Relaxed point defects in TbThAl4 (P6/mmm)

Each is one defect in a periodic cell, named by the atoms that it adds and removes. Nearby atoms may have rearranged, and its site needn't be the most stable one. Unless it was free, the lattice is the bulk crystal's, which may come from another functional.

One interstitial H atom (Al12HTb3Th3), relaxed in r2SCAN with the lattice free:
19
Lattice="0 -0.0001 7.4299 6.7798 3.9143 0 -6.7798 3.9143 0.0001" pbc="T T T"
Al -0.001 2.548 1.553
Al -4.51 5.151 1.699
Al -0.001 5.17 1.699
Al 4.508 5.151 1.699
Al -2.261 6.462 1.737
Al 2.259 6.462 1.737
H -0.001 2.548 3.666
Th -2.219 3.829 3.666
Th 2.218 3.829 3.666
Th -0.001 7.815 3.666
Al -4.51 5.151 5.632
Al -0.001 5.17 5.632
Al 4.508 5.151 5.632
Al -2.261 6.462 5.594
Al 2.259 6.462 5.594
Al -0.001 2.548 5.778
Tb -2.289 3.869 7.381
Tb 2.287 3.869 7.381
Tb -0.001 7.734 7.381
